Relaxed point defects in Zr2N2Se (Immm)

Each is one defect in a periodic cell, named by the atoms that it adds and removes. Nearby atoms may have rearranged, and its site needn't be the most stable one. Unless it was free, the lattice is the bulk crystal's, which may come from another functional.

One interstitial Zr atom (N24Se12Zr25, charge +4), loosely relaxed in r2SCAN:
61
Lattice="7.2503 -8.2467 0 9.0629 2.0617 -6.0161 9.0629 2.0617 6.0161" pbc="T T T"
Zr 16.333 -2.097 -3.968
Zr 9.079 -2.093 -3.86
Zr 12.657 -2.088 -3.945
Zr 9.093 2.067 -3.893
Zr 12.664 2.053 -3.874
Zr 12.688 -6.028 -3.791
N 16.343 -4.141 -3.292
N 9.05 0.002 -3.271
N 12.706 -0.015 -3.309
N 12.679 -4.057 -3.213
N 14.516 -2.138 -2.814
N 18.13 -2.064 -2.784
N 10.894 2.056 -2.755
N 10.901 -6.177 -2.69
N 14.491 -6.172 -2.718
N 7.231 -2.076 -2.684
N 10.854 -2.047 -2.734
Zr 18.115 -4.096 -2.165
Zr 14.504 -0.175 -2.241
Zr 7.267 0.003 -2.158
N 14.51 2.057 -2.243
Zr 10.863 -4.096 -2.06
Zr 14.535 -4.108 -2.081
Zr 10.848 -0.011 -2.132
Se 5.403 -4.221 -0.004
Se 9.068 -4.135 -0.005
Se 20.003 -4.134 -0.007
Se 23.511 -4.097 -0.007
Se 12.725 -4.017 -0.006
Se 16.401 -3.984 -0.008
Se 1.828 -0.064 -0.004
Se 19.862 -0.147 -0.003
Se 5.436 0 -0.004
Se 9.057 0.048 -0.003
Se 12.75 -0.006 0.001
Se 16.25 -0.004 0
Zr 14.515 2.067 -0.027
Zr 10.862 -4.09 2.048
Zr 14.537 -4.104 2.069
Zr 7.278 0.001 2.147
Zr 10.85 -0.012 2.124
Zr 18.118 -4.101 2.151
Zr 14.507 -0.161 2.237
N 14.509 2.061 2.276
N 10.905 -6.178 2.674
N 14.49 -6.174 2.704
N 7.228 -2.074 2.68
N 10.853 -2.046 2.728
N 10.894 2.057 2.744
N 14.516 -2.132 2.803
N 18.129 -2.064 2.773
N 12.678 -4.053 3.204
N 16.34 -4.142 3.275
N 9.05 0.001 3.264
N 12.701 -0.015 3.302
Zr 12.687 -6.016 3.769
Zr 16.344 -6.174 3.883
Zr 9.078 -2.088 3.855
Zr 12.66 -2.079 3.935
Zr 12.674 2.057 3.857
Zr 16.331 -2.094 3.956

One interstitial Zr atom (N24Se12Zr25, charge +3, atomic moments summing to 0.7 μB), loosely relaxed in r2SCAN:
61
Lattice="7.2503 -8.2467 0 9.0629 2.0617 -6.0161 9.0629 2.0617 6.0161" pbc="T T T"
Zr 16.331 -2.092 -3.957
Zr 9.077 -2.088 -3.861
Zr 12.668 -2.089 -3.936
Zr 9.088 2.067 -3.886
Zr 12.676 2.052 -3.876
Zr 12.686 -6.066 -3.791
N 16.339 -4.138 -3.293
N 9.051 0.002 -3.274
N 12.694 -0.017 -3.311
N 12.679 -4.069 -3.215
N 14.515 -2.121 -2.813
N 18.129 -2.065 -2.775
N 10.895 2.056 -2.751
N 10.89 -6.177 -2.687
N 14.501 -6.17 -2.714
N 7.241 -2.073 -2.687
N 10.857 -2.051 -2.733
N 14.507 2.059 -2.391
Zr 18.117 -4.101 -2.164
Zr 14.508 -0.126 -2.236
Zr 7.266 0.005 -2.154
Zr 10.865 -4.098 -2.069
Zr 14.526 -4.1 -2.092
Zr 10.855 -0.01 -2.137
Se 5.414 -4.221 -0.005
Se 9.063 -4.136 -0.005
Se 19.994 -4.116 -0.003
Se 23.525 -4.099 -0.006
Se 12.724 -4.017 -0.006
Se 16.389 -4.014 -0.006
Se 1.813 -0.061 -0.004
Se 19.864 -0.12 -0.005
Se 5.453 0.001 -0.005
Se 9.055 0.044 -0.003
Se 12.736 -0.017 -0.003
Se 16.265 -0.015 -0.006
Zr 14.509 2.06 -0.013
Zr 10.869 -4.101 2.06
Zr 14.529 -4.101 2.081
Zr 7.269 0.002 2.145
Zr 10.855 -0.012 2.128
Zr 18.119 -4.104 2.154
Zr 14.505 -0.12 2.227
N 14.503 2.062 2.399
N 10.892 -6.178 2.677
N 14.502 -6.17 2.701
N 7.241 -2.074 2.676
N 10.857 -2.05 2.724
N 10.894 2.058 2.742
N 14.516 -2.117 2.799
N 18.129 -2.063 2.764
N 12.68 -4.068 3.207
N 16.338 -4.138 3.282
N 9.051 0 3.267
N 12.693 -0.017 3.305
Zr 12.69 -6.064 3.778
Zr 16.339 -6.175 3.878
Zr 9.077 -2.086 3.852
Zr 12.667 -2.085 3.925
Zr 16.326 -2.086 3.945
Zr 12.677 2.057 3.867

N in place of one Zr atom (N25Se12Zr23, charge +1), loosely relaxed in r2SCAN:
60
Lattice="7.2503 -8.2467 0 9.0629 2.0617 -6.0161 9.0629 2.0617 6.0161" pbc="T T T"
Zr 9.053 -2.133 -3.966
Zr 12.655 -2.054 -3.924
Zr 16.298 -2.011 -3.908
N 12.748 -4.187 -3.28
N 9.073 -0.203 -3.31
N 12.599 0.094 -3.347
N 16.292 -4.227 -3.209
N 16.288 -5.565 -2.9
N 10.893 -6.2 -2.819
N 7.227 -2.114 -2.753
N 10.922 -2.124 -2.763
N 14.514 2.054 -2.833
N 18.091 -2.083 -2.736
N 14.485 -2.042 -2.747
N 15.082 -6.077 -2.627
N 10.239 2.162 -2.638
Zr 7.386 -0.069 -2.211
Zr 10.755 -0.062 -2.214
Zr 14.451 0.066 -2.156
Zr 10.853 -4.177 -2.139
Zr 18.212 -4.033 -2.056
Zr 14.382 -3.999 -2.042
Se 16.294 0.039 -0.056
Se 19.928 -4.309 -0.002
Se 12.657 -4.206 0.005
Se 5.425 -4.087 -0.006
Se 9.07 -4.129 0.003
Se 23.527 -4.108 -0.042
Se 16.3 -3.982 0.022
Se 19.957 -0.174 -0.033
Se 1.867 -0.006 -0.047
Se 9.087 -0.045 -0.03
Se 12.679 -0.001 -0.045
Se 5.5 0.096 -0.046
Zr 3.714 0.026 1.905
Zr 21.719 -4.142 1.973
Zr 18.089 -4.153 2.115
Zr 10.881 -4.134 2.119
Zr 14.521 -4.142 2.117
Zr 7.283 0.008 2.073
Zr 10.897 0.009 2.102
Zr 14.508 0.003 2.105
N 10.803 -6.267 2.738
N 14.509 -6.204 2.717
N 7.246 -2.081 2.679
N 10.875 -2.082 2.713
N 14.49 -2.075 2.707
N 10.879 2.047 2.73
N 14.63 2.158 2.704
N 18.119 -2.111 2.763
N 12.669 -4.158 3.263
N 16.298 -4.15 3.286
N 9.071 -0.017 3.261
N 12.718 0.015 3.251
Zr 12.758 -6.215 3.895
Zr 12.696 -2.075 3.86
Zr 16.298 -2.079 3.9
Zr 9.062 -2.037 3.881
Zr 9.068 2.045 3.945
Zr 12.673 2.083 3.891

N in place of one Zr atom (N25Se12Zr23, charge +3), loosely relaxed in r2SCAN:
60
Lattice="7.2503 -8.2467 0 9.0629 2.0617 -6.0161 9.0629 2.0617 6.0161" pbc="T T T"
Se 9.62 1.423 -5.809
Zr 12.706 -6.162 -3.995
Zr 9.079 -2.161 -3.962
Zr 12.678 -2.067 -3.932
Zr 16.309 -2.012 -3.926
Zr 12.728 2.075 -3.909
N 12.791 -4.174 -3.266
N 12.588 0.054 -3.31
N 16.349 -4.241 -3.178
N 9.09 -0.241 -3.25
N 16.349 -5.576 -2.87
N 10.96 -6.194 -2.841
N 10.941 -2.151 -2.76
N 7.24 -2.143 -2.771
N 14.452 2.051 -2.828
N 14.514 -2.049 -2.745
N 18.099 -2.049 -2.74
N 15.147 -6.092 -2.615
N 10.309 2.155 -2.61
Zr 7.422 -0.108 -2.188
Zr 10.886 -4.178 -2.114
Zr 10.78 -0.116 -2.146
Zr 14.47 0.023 -2.147
Zr 14.425 -3.997 -2.018
Zr 18.223 -3.975 -2.006
Se 12.675 0.136 -0.055
Se 16.303 0.101 -0.072
Se 9.083 -4.497 0.003
Se 12.682 -4.166 0.011
Se 16.367 -4.008 0.022
Se 20.096 -4.023 0.002
Se 5.46 -3.928 -0.017
Se 23.823 -3.576 0.027
Se 9.017 -0.123 -0.038
Se 19.974 0.026 -0.042
Se 5.204 0.063 -0.012
Zr 7.253 -0.021 2.019
Zr 10.884 -4.112 2.108
Zr 14.518 -4.125 2.075
Zr 18.129 -4.138 2.102
Zr 14.558 -0.064 2.063
Zr 10.939 -0.007 2.06
N 14.464 -6.223 2.653
N 7.227 -2.08 2.662
N 10.89 -2.069 2.702
N 14.508 -2.089 2.688
N 14.645 2.145 2.682
N 10.833 -6.22 2.794
N 18.156 -2.12 2.773
N 10.93 2.042 2.751
N 9.048 -0.029 3.115
N 16.319 -4.145 3.204
N 12.755 0 3.205
N 12.687 -4.142 3.261
Zr 12.739 -6.178 3.848
Zr 9.066 2.025 3.757
Zr 12.838 2.067 3.76
Zr 12.716 -2.061 3.861
Zr 16.321 -2.108 3.899
Zr 9.063 -2.01 3.854

N in place of one Zr atom (N25Se12Zr23, charge -1), loosely relaxed in r2SCAN:
60
Lattice="7.2503 -8.2467 0 9.0629 2.0617 -6.0161 9.0629 2.0617 6.0161" pbc="T T T"
Zr 12.691 -6.193 -3.984
Zr 9.071 -2.062 -3.908
Zr 12.651 -2.065 -3.909
Zr 16.303 -2.033 -3.878
Zr 12.627 2.058 -3.917
N 15.773 -5.534 -3.519
N 12.71 -0.037 -3.349
N 16.183 -4.288 -3.182
N 12.72 -4.167 -3.23
N 9.087 -0.134 -3.239
N 10.881 -6.196 -2.794
N 14.74 -5.99 -2.795
N 10.909 -2.127 -2.765
N 14.509 2.049 -2.767
N 7.23 -2.07 -2.715
N 14.509 -2.066 -2.707
N 18.047 -2.11 -2.731
N 11.093 2.042 -2.558
Zr 7.356 -0.022 -2.198
Zr 10.821 0.037 -2.171
Zr 18.169 -4.261 -2.094
Zr 10.841 -4.147 -2.134
Zr 14.455 0.034 -2.149
Zr 14.348 -3.966 -1.949
Se 23.478 -4.228 -0.07
Se 5.509 0.061 -0.052
Se 5.434 -4.244 0.003
Se 16.294 -4.183 0.028
Se 9.058 -4.095 0.013
Se 19.903 -4.063 0.013
Se 12.712 -0.067 0.001
Se 1.876 0.032 -0.046
Se 9.098 0.001 -0.006
Se 16.31 -0.043 -0.017
Se 19.943 -0.026 -0.018
Se 12.604 -4.123 0.058
Zr 14.509 -4.138 2.146
Zr 18.101 -4.145 2.134
Zr 7.234 0.008 2.089
Zr 10.872 0.001 2.13
Zr 14.501 0.019 2.131
Zr 10.828 -4.157 2.168
N 10.856 -6.18 2.72
N 14.499 -6.194 2.712
N 7.24 -2.084 2.673
N 14.499 -2.06 2.727
N 10.868 2.049 2.738
N 14.585 2.132 2.701
N 10.856 -2.068 2.759
N 18.103 -2.093 2.759
N 12.68 -4.125 3.289
N 16.293 -4.143 3.309
N 9.048 -0.015 3.279
N 12.707 0.015 3.272
Zr 12.728 -6.204 3.881
Zr 9.037 -2.06 3.885
Zr 12.683 -2.069 3.88
Zr 16.296 -2.063 3.899
Zr 12.671 2.084 3.906
Zr 9.06 2.041 3.957

N in place of one Zr atom (N25Se12Zr23, charge -3), loosely relaxed in r2SCAN:
60
Lattice="7.2503 -8.2467 0 9.0629 2.0617 -6.0161 9.0629 2.0617 6.0161" pbc="T T T"
Zr 9.09 -2.066 -3.912
Zr 16.332 -2.053 -3.917
Zr 12.687 -2.045 -3.917
Zr 12.604 2.083 -3.905
N 12.725 -4.167 -3.354
N 12.687 -0.001 -3.361
N 16.308 -4.001 -3.247
N 9.068 -0.129 -3.239
N 10.909 -6.202 -2.825
N 7.241 -2.133 -2.763
N 10.924 -2.11 -2.773
N 14.483 -2 -2.765
N 18.149 -2.009 -2.774
N 14.507 2.08 -2.793
N 14.472 -6.181 -2.683
N 11.068 2.07 -2.558
Zr 18.06 -4.171 -2.195
Zr 10.932 -4.134 -2.178
Zr 14.582 -4.054 -2.19
Zr 7.325 -0.066 -2.189
Zr 14.471 0.04 -2.177
Zr 10.819 0.068 -2.186
N 14.818 -6.192 -1.471
Se 23.525 -4.066 -0.08
Se 1.887 -0.028 -0.09
Se 9.082 -4.266 -0.036
Se 19.933 -4.172 -0.039
Se 5.448 -4.069 -0.042
Se 12.677 -4.038 -0.023
Se 16.376 -3.733 0.014
Se 9.147 -0.369 0.017
Se 19.957 -0.104 -0.037
Se 5.474 -0.05 -0.044
Se 12.729 -0.026 -0.026
Se 16.328 0.144 -0.035
Zr 21.699 -4.146 1.954
Zr 10.872 -4.135 2.107
Zr 14.517 -4.12 2.079
Zr 18.127 -4.123 2.09
Zr 7.247 -0.002 2.074
Zr 10.883 -0.009 2.095
Zr 14.513 0.001 2.091
N 14.518 -6.182 2.663
N 10.874 -6.149 2.673
N 14.509 -2.074 2.697
N 18.15 -2.091 2.74
N 7.258 -2.031 2.721
N 10.905 -2.041 2.732
N 10.892 2.06 2.683
N 14.548 2.079 2.651
N 12.71 -4.117 3.245
N 16.318 -4.142 3.243
N 9.078 0.015 3.247
N 12.722 0.004 3.25
Zr 12.729 -6.185 3.839
Zr 12.706 -2.062 3.853
Zr 16.33 -2.08 3.87
Zr 9.062 -2.048 3.863
Zr 9.08 2.056 3.899
Zr 12.688 2.062 3.859

N in place of one Zr atom (N25Se12Zr23, charge -5), loosely relaxed in r2SCAN:
60
Lattice="7.2503 -8.2467 0 9.0629 2.0617 -6.0161 9.0629 2.0617 6.0161" pbc="T T T"
Zr 12.792 -6.207 -3.883
Zr 12.73 -2.073 -3.896
Zr 16.345 -2.087 -3.876
Zr 9.111 -2.041 -3.874
Zr 12.635 2.07 -3.908
N 12.705 -4.116 -3.379
N 12.724 -0.009 -3.339
N 16.39 -3.982 -3.234
N 9.13 -0.141 -3.229
N 14.699 -6.192 -3.046
N 10.847 -6.204 -2.754
N 14.519 2.07 -2.774
N 7.26 -2.099 -2.738
N 10.949 -2.109 -2.747
N 14.506 -2.044 -2.741
N 18.192 -1.995 -2.744
N 11.119 2.069 -2.562
Zr 14.595 -4.252 -2.212
Zr 18.118 -4.174 -2.191
Zr 10.962 -4.142 -2.169
Zr 14.482 -0.003 -2.168
Zr 7.327 0.113 -2.198
Zr 10.844 0.068 -2.193
N 13.721 -6.192 -1.881
Se 23.533 -4.194 -0.126
Se 1.861 0.063 -0.063
Se 5.471 -4.266 -0.029
Se 16.313 -4.169 -0.011
Se 9.074 -4.076 -0.023
Se 19.933 -4.009 -0.015
Se 12.676 -3.799 0.008
Se 5.499 -0.396 -0.005
Se 16.351 -0.068 -0.014
Se 9.111 0.041 -0.001
Se 12.747 0.036 -0.012
Se 19.972 0.073 -0.032
Zr 10.892 -4.115 2.105
Zr 14.518 -4.116 2.095
Zr 18.168 -4.129 2.113
Zr 7.233 -0.015 2.09
Zr 10.903 0.018 2.11
Zr 14.554 0.015 2.119
N 10.897 -6.149 2.632
N 14.523 2.021 2.645
N 14.509 -6.181 2.658
N 14.524 -2.076 2.721
N 18.154 -2.086 2.74
N 7.276 -2.035 2.745
N 10.913 -2.023 2.726
N 10.901 2.056 2.707
N 12.71 -4.11 3.256
N 16.321 -4.139 3.258
N 9.086 0.02 3.253
N 12.719 -0.002 3.264
Zr 12.727 -6.188 3.843
Zr 16.35 -2.058 3.867
Zr 9.083 -2.046 3.872
Zr 12.72 -2.048 3.862
Zr 9.064 2.063 3.903
Zr 12.708 2.082 3.883

N in place of one Zr atom (N25Se12Zr23, charge +4, atomic moments summing to 0.6 μB), loosely relaxed in r2SCAN:
60
Lattice="7.2503 -8.2467 0 9.0629 2.0617 -6.0161 9.0629 2.0617 6.0161" pbc="T T T"
Se 9.734 1.407 -5.789
Zr 12.677 -6.142 -3.96
Zr 9.068 -2.151 -3.967
Zr 12.672 -2.056 -3.918
Zr 16.313 -2.022 -3.91
Zr 12.74 2.053 -3.906
N 9.079 -0.228 -3.262
N 12.587 0.049 -3.288
N 12.787 -4.164 -3.241
N 16.345 -4.241 -3.166
N 16.34 -5.573 -2.855
N 10.957 -6.196 -2.838
N 7.236 -2.142 -2.77
N 10.927 -2.147 -2.767
N 14.455 2.051 -2.827
N 18.092 -2.053 -2.735
N 14.505 -2.041 -2.734
N 15.141 -6.087 -2.593
N 10.302 2.154 -2.602
Zr 7.411 -0.109 -2.185
Zr 10.876 -4.162 -2.112
Zr 10.764 -0.106 -2.138
Zr 14.468 0.019 -2.134
Zr 14.424 -3.992 -1.998
Zr 18.221 -3.978 -2
Se 16.313 0.054 -0.079
Se 12.664 0.279 -0.058
Se 5.446 -4.42 -0.016
Se 9.058 -4.428 -0.003
Se 12.679 -4.263 0.005
Se 16.384 -4.031 0.024
Se 20.155 -3.758 -0.004
Se 5.202 -0.134 -0.018
Se 9.007 -0.146 -0.036
Se 19.958 0.443 -0.047
Se 23.988 -3.645 0.087
Zr 14.554 -0.066 2.048
Zr 7.25 -0.025 2.019
Zr 10.872 -4.101 2.095
Zr 14.512 -4.127 2.063
Zr 18.126 -4.136 2.093
Zr 10.933 -0.002 2.051
N 14.46 -6.219 2.659
N 7.222 -2.083 2.654
N 10.881 -2.071 2.697
N 14.504 -2.089 2.68
N 10.929 2.043 2.745
N 14.644 2.148 2.676
N 10.829 -6.229 2.786
N 18.15 -2.12 2.76
N 9.043 -0.024 3.123
N 16.321 -4.15 3.192
N 12.676 -4.138 3.231
N 12.753 -0.007 3.185
Zr 9.058 2.03 3.736
Zr 12.84 2.052 3.748
Zr 12.697 -6.166 3.815
Zr 12.711 -2.06 3.845
Zr 9.056 -2.007 3.845
Zr 16.327 -2.112 3.881

N in place of one Zr atom (N25Se12Zr23, charge +2, atomic moments summing to 0.6 μB), loosely relaxed in r2SCAN:
60
Lattice="7.2503 -8.2467 0 9.0629 2.0617 -6.0161 9.0629 2.0617 6.0161" pbc="T T T"
Zr 12.642 -6.187 -3.982
Zr 9.05 -2.11 -3.939
Zr 12.647 -2.059 -3.926
Zr 16.302 -2.001 -3.913
N 12.739 -4.159 -3.267
N 9.062 -0.199 -3.26
N 12.583 0.116 -3.334
N 16.277 -4.213 -3.179
N 16.269 -5.551 -2.877
N 14.509 2.064 -2.866
N 10.892 -6.185 -2.823
N 7.221 -2.113 -2.753
N 10.913 -2.109 -2.759
N 18.098 -2.078 -2.759
N 14.471 -2.018 -2.762
N 15.058 -6.062 -2.632
N 10.212 2.18 -2.617
Zr 7.365 -0.067 -2.16
Zr 10.751 -0.041 -2.184
Zr 14.443 0.077 -2.17
Zr 10.846 -4.152 -2.121
Zr 14.378 -3.973 -2.015
Zr 18.213 -4.018 -2.045
Se 1.855 0.187 -0.087
Se 16.292 0.599 -0.05
Se 16.296 3.675 -0.063
Se 12.669 -4.584 0.001
Se 5.439 -4.54 -0.002
Se 19.972 -4.333 0.001
Se 9.066 -3.859 0.003
Se 16.305 -3.618 0.023
Se 5.496 -0.376 -0.037
Se 12.719 -0.238 -0.039
Se 19.925 -0.145 -0.032
Se 9.094 0.268 -0.024
Zr 3.711 0.008 1.884
Zr 10.881 -4.146 2.098
Zr 14.516 -4.148 2.097
Zr 18.093 -4.122 2.091
Zr 7.293 0.009 2.054
Zr 10.917 0.001 2.085
Zr 14.489 -0.002 2.125
N 10.804 -6.269 2.741
N 14.514 -6.207 2.708
N 7.246 -2.078 2.692
N 10.888 -2.089 2.706
N 14.486 -2.076 2.718
N 10.897 2.054 2.701
N 14.619 2.171 2.749
N 18.121 -2.104 2.776
N 12.674 -4.167 3.247
N 9.09 -0.02 3.223
N 16.306 -4.149 3.253
N 12.72 0.015 3.262
Zr 12.736 -6.236 3.854
Zr 12.702 -2.098 3.867
Zr 16.296 -2.079 3.906
Zr 9.088 -2.027 3.858
Zr 9.113 2.05 3.882
Zr 12.681 2.092 3.891

N in place of one Zr atom (N25Se12Zr23, charge -2, atomic moments summing to 0.7 μB), loosely relaxed in r2SCAN:
60
Lattice="7.2503 -8.2467 0 9.0629 2.0617 -6.0161 9.0629 2.0617 6.0161" pbc="T T T"
Zr 9.105 -2.099 -3.932
Zr 12.672 -2.023 -3.943
Zr 16.347 -2.026 -3.939
Zr 12.602 2.098 -3.912
N 12.682 0.007 -3.373
N 12.774 -4.179 -3.344
N 16.271 -3.972 -3.224
N 9.036 -0.166 -3.217
N 10.925 -6.208 -2.835
N 7.237 -2.17 -2.773
N 10.931 -2.125 -2.801
N 14.478 -1.963 -2.773
N 18.143 -2.001 -2.791
N 14.51 2.09 -2.789
N 11.044 2.073 -2.579
N 14.497 -6.184 -2.518
Zr 18.051 -4.164 -2.2
Zr 10.939 -4.144 -2.186
Zr 10.816 0.075 -2.2
Zr 14.469 0.079 -2.179
Zr 14.568 -3.891 -2.149
Zr 7.313 -0.232 -2.145
N 14.765 -6.194 -1.353
Se 5.448 -4.106 -0.057
Se 23.56 -4.102 -0.083
Se 1.89 0.002 -0.11
Se 16.341 0.092 -0.05
Se 9.081 -4.213 -0.047
Se 19.913 -4.15 -0.037
Se 12.673 -4.033 -0.02
Se 16.367 -3.793 0.006
Se 9.156 -0.29 0.008
Se 5.473 -0.096 -0.032
Se 19.955 -0.067 -0.047
Se 12.713 -0.014 -0.038
Zr 21.706 -4.151 1.944
Zr 10.872 -4.135 2.107
Zr 14.505 -4.135 2.075
Zr 18.135 -4.141 2.087
Zr 7.251 0.012 2.074
Zr 10.89 -0.001 2.098
Zr 14.498 -0.018 2.059
N 14.512 -6.181 2.667
N 10.87 -6.147 2.68
N 14.506 -2.08 2.672
N 18.153 -2.109 2.734
N 7.255 -2.019 2.709
N 10.907 -2.035 2.722
N 10.903 2.058 2.687
N 14.606 2.082 2.662
N 12.71 -4.118 3.248
N 16.318 -4.148 3.233
N 9.081 0.018 3.243
N 12.738 0.012 3.233
Zr 12.71 -2.066 3.84
Zr 12.73 -6.181 3.852
Zr 16.324 -2.119 3.864
Zr 9.061 -2.04 3.852
Zr 9.08 2.053 3.89
Zr 12.696 2.063 3.857

N in place of one Zr atom (N25Se12Zr23, charge -4, atomic moments summing to 0.7 μB), loosely relaxed in r2SCAN:
60
Lattice="7.2503 -8.2467 0 9.0629 2.0617 -6.0161 9.0629 2.0617 6.0161" pbc="T T T"
Zr 12.738 -6.207 -3.983
Zr 16.32 -2.067 -3.897
Zr 9.083 -2.05 -3.891
Zr 12.69 -2.045 -3.905
Zr 12.599 2.082 -3.906
N 12.702 -4.121 -3.368
N 16.311 -4.003 -3.254
N 12.684 0.009 -3.347
N 9.064 -0.117 -3.247
N 10.91 -6.202 -2.814
N 10.916 -2.094 -2.76
N 14.482 -1.998 -2.751
N 18.149 -2.007 -2.764
N 14.504 2.082 -2.808
N 14.344 -6.19 -2.675
N 7.244 -2.136 -2.748
N 11.071 2.074 -2.559
Zr 18.064 -4.176 -2.192
Zr 10.94 -4.133 -2.19
Zr 14.589 -4.12 -2.193
Zr 7.323 -0.007 -2.18
Zr 14.466 0.037 -2.176
Zr 10.801 0.076 -2.189
N 14.954 -6.187 -1.482
Se 19.931 -4.097 -0.054
Se 23.527 -4.108 -0.09
Se 1.867 0.005 -0.088
Se 9.071 -4.263 -0.032
Se 5.45 -4.126 -0.036
Se 12.671 -4.022 -0.031
Se 16.363 -3.693 0.023
Se 9.149 -0.422 0.026
Se 5.47 -0.126 -0.049
Se 12.723 -0.001 -0.025
Se 19.949 -0.032 -0.035
Se 16.338 0.127 -0.031
Zr 10.865 -4.132 2.102
Zr 14.529 -4.119 2.069
Zr 18.152 -4.116 2.079
Zr 7.248 -0.009 2.065
Zr 10.882 -0.015 2.092
Zr 14.528 -0.004 2.099
N 14.519 -6.184 2.645
N 14.522 2.032 2.645
N 10.868 -6.148 2.662
N 14.511 -2.085 2.711
N 18.152 -2.088 2.735
N 7.258 -2.031 2.725
N 10.899 -2.047 2.733
N 10.889 2.057 2.662
N 12.706 -4.12 3.23
N 16.324 -4.146 3.234
N 9.077 0.014 3.241
N 12.712 -0.014 3.244
Zr 12.724 -6.185 3.828
Zr 12.688 2.061 3.84
Zr 9.06 -2.051 3.863
Zr 12.706 -2.067 3.854
Zr 16.34 -2.082 3.869
Zr 9.08 2.059 3.884

Se in place of one N atom (N23Se13Zr24, charge +1), loosely relaxed in r2SCAN:
60
Lattice="7.2503 -8.2467 0 9.0629 2.0617 -6.0161 9.0629 2.0617 6.0161" pbc="T T T"
Zr 12.714 -2.127 -3.982
Zr 16.284 -1.996 -3.987
Zr 12.723 -6.217 -3.913
Zr 9.009 2.048 -3.843
Zr 12.74 2.074 -3.846
N 12.747 -4.166 -3.309
N 16.377 -4.072 -3.286
N 9.126 -0.06 -3.272
N 12.624 -0.043 -3.292
N 10.88 -2.248 -2.861
N 18.12 -1.872 -2.872
N 10.888 -6.228 -2.799
N 7.273 -2.09 -2.775
N 14.498 -2.061 -2.809
N 14.548 -6.206 -2.715
N 14.45 2.083 -2.716
Zr 10.886 -4.229 -2.165
Zr 14.533 -4.097 -2.145
Zr 18.123 -3.697 -2.055
Zr 10.872 -0.416 -2.056
Zr 7.286 -0.059 -2.126
Zr 14.465 -0.02 -2.144
Se 10.878 2.066 -1.794
Se 9.087 -4.27 -0.061
Se 19.925 0.084 -0.06
Se 12.695 -4.264 -0.049
Se 23.59 -4.165 0.011
Se 5.434 -4.103 -0.049
Se 19.993 -3.762 0.026
Se 16.275 -3.747 0.015
Se 8.994 -0.389 0.025
Se 12.738 -0.37 0.016
Se 5.408 0.062 0.012
Se 16.304 0.151 -0.044
Se 1.81 -0.021 0.066
Zr 10.91 -4.055 2.029
Zr 18.09 -0.071 2.032
Zr 14.498 -4.112 2.101
Zr 18.118 -4.142 2.073
Zr 7.215 0.03 2.104
Zr 10.89 0.016 2.072
Zr 14.509 -0.014 2.104
N 14.469 -6.167 2.747
N 10.813 -6.117 2.742
N 14.503 -2.062 2.733
N 18.114 -2.105 2.689
N 7.189 -2.019 2.714
N 10.889 -2.016 2.695
N 14.531 2.045 2.749
N 10.877 2.06 2.714
N 12.668 -4.095 3.237
N 16.308 -4.143 3.247
N 9.048 0.041 3.214
N 12.696 0.016 3.248
Zr 16.31 -6.174 3.887
Zr 12.645 -6.121 3.889
Zr 16.328 -2.091 3.861
Zr 9.048 -1.952 3.852
Zr 12.672 -2.034 3.86
Zr 12.69 2.052 3.89

Se in place of one Zr atom (N24Se13Zr23, charge +2), loosely relaxed in r2SCAN:
60
Lattice="7.2503 -8.2467 0 9.0629 2.0617 -6.0161 9.0629 2.0617 6.0161" pbc="T T T"
Zr 12.743 -6.158 -3.965
Zr 9.014 -2.09 -3.875
Zr 12.74 -2.063 -3.857
Zr 16.312 -2.109 -3.94
Zr 12.677 2.072 -3.862
Se 9.061 1.937 -3.606
N 12.742 -4.151 -3.257
N 9.052 0.019 -3.252
N 16.309 -4.075 -3.222
N 12.666 0.001 -3.231
N 10.911 -6.198 -2.821
N 10.868 -2.094 -2.778
N 18.109 -2.038 -2.775
N 14.468 2.062 -2.782
N 14.681 -6.202 -2.697
N 7.268 -2.073 -2.722
N 14.494 -2.044 -2.73
N 10.697 2.038 -2.685
Zr 10.896 -4.166 -2.138
Zr 14.542 -4.078 -2.077
Zr 18.091 -4.052 -2.086
Zr 7.235 -0.054 -2.068
Zr 10.886 -0.081 -2.074
Zr 14.498 0.024 -2.12
Se 23.513 -4.251 -0.092
Se 1.879 -0.896 -0.053
Se 9.069 -4.688 -0.022
Se 16.328 -4.415 0.013
Se 5.356 -4.139 -0.019
Se 12.646 -3.821 -0.015
Se 19.937 -3.498 0.012
Se 9.064 -0.381 0
Se 16.392 -0.246 -0.023
Se 5.328 0.296 -0.003
Se 12.697 0.383 -0.014
Se 19.946 0.843 -0.037
Zr 10.866 -4.119 2.102
Zr 14.498 -4.133 2.07
Zr 18.125 -4.141 2.097
Zr 7.224 -0.003 2.062
Zr 10.865 0.014 2.091
Zr 14.521 -0.002 2.076
N 14.477 -6.188 2.691
N 7.227 -2.055 2.695
N 10.868 -2.06 2.727
N 14.519 -2.057 2.695
N 18.114 -2.074 2.749
N 14.558 2.082 2.726
N 10.811 -6.216 2.769
N 10.874 2.063 2.755
N 12.679 -4.123 3.227
N 9.032 0.009 3.204
N 12.722 0.001 3.187
N 16.295 -4.139 3.252
Zr 9.002 -2.044 3.814
Zr 12.732 -2.048 3.807
Zr 12.732 2.058 3.818
Zr 12.685 -6.161 3.888
Zr 16.326 -2.121 3.9
Zr 8.982 2.037 3.86
